Relaxed crystal structures

YGaSn2 (Cmcm), relaxed in r2SCAN:
{"group": "Cmcm", "cell": {"a": 4.41, "b": 21.288, "c": 4.284}, "sites": [["Y", "4c", 0, 0.4287, 0.25], ["Ga", "4c", 0, 0.0327, 0.25], ["Sn", "4c", 0, 0.8186, 0.25], ["Sn", "4c", 0, 0.6828, 0.25]]}

YGaSn2 (Pmma), no spin, relaxed in r2SCAN:
{"group": "Pmma", "cell": {"a": 4.543, "b": 4.351, "c": 9.985}, "sites": [["Y", "2f", 0.25, 0.5, 0.86], ["Ga", "2e", 0.25, 0, 0.0794], ["Sn", "2e", 0.25, 0, 0.6096], ["Sn", "2f", 0.25, 0.5, 0.348]]}

YPd2Ga (P63/mmc), relaxed in PBEsol:
{"group": "P6_3/mmc", "cell": {"a": 4.337, "c": 8.917}, "sites": [["Y", "2c", "1/3", "2/3", 0.25], ["Ga", "2a", 0, 0, 0], ["Pd", "4f", "1/3", "2/3", 0.5799]]}

YAg2Ga (Pmma), relaxed in r2SCAN:
{"group": "Pmma", "cell": {"a": 4.189, "b": 3.638, "c": 11.122}, "sites": [["Y", "2f", 0.25, 0.5, 0.8301], ["Ga", "2e", 0.25, 0, 0.0652], ["Ag", "2e", 0.25, 0, 0.5971], ["Ag", "2f", 0.25, 0.5, 0.3939]]}

YCd2Ga (Pmma), relaxed in r2SCAN:
{"group": "Pmma", "cell": {"a": 4.098, "b": 4.537, "c": 9.774}, "sites": [["Y", "2f", 0.25, 0.5, 0.8608], ["Ga", "2e", 0.25, 0, 0.0899], ["Cd", "2e", 0.25, 0, 0.6323], ["Cd", "2f", 0.25, 0.5, 0.3926]]}

Y2Pt4GaPb (P-3m1), relaxed in PBEsol:
{"group": "P-3m1", "cell": {"a": 4.471, "c": 9.006}, "sites": [["Y", "2d", "1/3", "2/3", 0.2433], ["Ga", "1a", 0, 0, 0], ["Pb", "1b", 0, 0, 0.5], ["Pt", "2d", "1/3", "2/3", 0.6025], ["Pt", "2d", "1/3", "2/3", 0.9207]]}

YZnGaGe (P-3m1), relaxed in r2SCAN:
{"group": "P-3m1", "cell": {"a": 4.201, "c": 10.681}, "sites": [["Y", "2c", 0, 0, 0.1975], ["Ga", "2d", "1/3", "2/3", -0.0053], ["Ge", "2d", "1/3", "2/3", 0.3498], ["Zn", "2d", "1/3", "2/3", 0.5952]]}

Y3Cd2Ga4Ge2 (P-3m1), relaxed in r2SCAN:
{"group": "P-3m1", "cell": {"a": 4.28, "c": 15.16}, "sites": [["Y", "1a", 0, 0, 0], ["Y", "2c", 0, 0, 0.2739], ["Ga", "2d", "1/3", "2/3", 0.1234], ["Ga", "2d", "1/3", "2/3", 0.8607], ["Ge", "2d", "1/3", "2/3", 0.3728], ["Cd", "2d", "1/3", "2/3", 0.5627]]}

Y3Cd2Ga4Si2 (P-3m1), relaxed in r2SCAN:
{"group": "P-3m1", "cell": {"a": 4.258, "c": 15.073}, "sites": [["Y", "1a", 0, 0, 0], ["Y", "2c", 0, 0, 0.2761], ["Ga", "2d", "1/3", "2/3", 0.1278], ["Ga", "2d", "1/3", "2/3", 0.8616], ["Si", "2d", "1/3", "2/3", 0.3766], ["Cd", "2d", "1/3", "2/3", 0.5644]]}

Y3Hg2Ga4Ge2 (P-3m1), relaxed in r2SCAN:
{"group": "P-3m1", "cell": {"a": 4.299, "c": 15.037}, "sites": [["Y", "1a", 0, 0, 0], ["Y", "2c", 0, 0, 0.2729], ["Ga", "2d", "1/3", "2/3", 0.1246], ["Ga", "2d", "1/3", "2/3", 0.8593], ["Ge", "2d", "1/3", "2/3", 0.3751], ["Hg", "2d", "1/3", "2/3", 0.5699]]}

YCdGaGe (P-3m1), relaxed in r2SCAN:
{"group": "P-3m1", "cell": {"a": 4.329, "c": 10.988}, "sites": [["Y", "2c", 0, 0, 0.1908], ["Ga", "2d", "1/3", "2/3", 0.9868], ["Ge", "2d", "1/3", "2/3", 0.3265], ["Cd", "2d", "1/3", "2/3", 0.5879]]}

Y2CdGa3Ge (P-3m1), relaxed in r2SCAN:
{"group": "P-3m1", "cell": {"a": 4.263, "c": 19.232}, "sites": [["Y", "2c", 0, 0, 0.1057], ["Y", "2c", 0, 0, 0.3218], ["Ga", "2d", "1/3", "2/3", 1.0074], ["Ga", "2d", "1/3", "2/3", 0.203], ["Ga", "2d", "1/3", "2/3", 0.7846], ["Ge", "2d", "1/3", "2/3", 0.3995], ["Cd", "2d", "1/3", "2/3", 0.5495]]}

Y2CdGa3Ge (P-3m1), relaxed in PBEsol:
{"group": "P-3m1", "cell": {"a": 4.267, "c": 18.505}, "sites": [["Y", "2c", 0, 0, 0.1045], ["Y", "2c", 0, 0, 0.3186], ["Ga", "2d", "1/3", "2/3", 0.0093], ["Ga", "2d", "1/3", "2/3", 0.199], ["Ga", "2d", "1/3", "2/3", 0.7841], ["Ge", "2d", "1/3", "2/3", 0.3973], ["Cd", "2d", "1/3", "2/3", 0.5519]]}

Y2CdGa3Ge (Cmmm), relaxed in r2SCAN:
{"group": "Cmmm", "cell": {"a": 4.292, "b": 30.899, "c": 4.344}, "sites": [["Y", "4i", 0, 0.0691, 0], ["Y", "4i", 0, 0.2049, 0], ["Cd", "4j", 0, 0.4311, 0.5], ["Ge", "4j", 0, 0.2832, 0.5], ["Ga", "2b", 0.5, 0, 0], ["Ga", "2d", 0, 0, 0.5], ["Ga", "4i", 0, 0.364, 0], ["Ga", "4j", 0, 0.1381, 0.5]]}

Y2CdGa3Ge (Cmcm), relaxed in r2SCAN:
{"group": "Cmcm", "cell": {"a": 4.167, "b": 33.384, "c": 4.228}, "sites": [["Y", "4c", 0, 0.4461, 0.25], ["Y", "4c", 0, 0.6608, 0.25], ["Ga", "4c", 0, 0.0176, 0.25], ["Ga", "4c", 0, 0.0896, 0.25], ["Ga", "4c", 0, 0.8759, 0.25], ["Ge", "4c", 0, 0.8037, 0.25], ["Cd", "4c", 0, 0.2493, 0.25]]}

Y2CdGa3Ge (P21/m), relaxed in r2SCAN:
{"group": "P2_1/m", "cell": {"a": 4.177, "b": 4.215, "c": 16.808, "beta": 97.96}, "sites": [["Y", "2e", 0.4405, 0.25, 0.8933], ["Y", "2e", 0.6776, 0.25, 0.3231], ["Ga", "2e", 0.0363, 0.25, 0.0358], ["Ga", "2e", 0.0583, 0.25, 0.18], ["Ga", "2e", 0.8168, 0.25, 0.7522], ["Ge", "2e", 0.8061, 0.25, 0.6078], ["Cd", "2e", 0.2504, 0.25, 0.499]]}
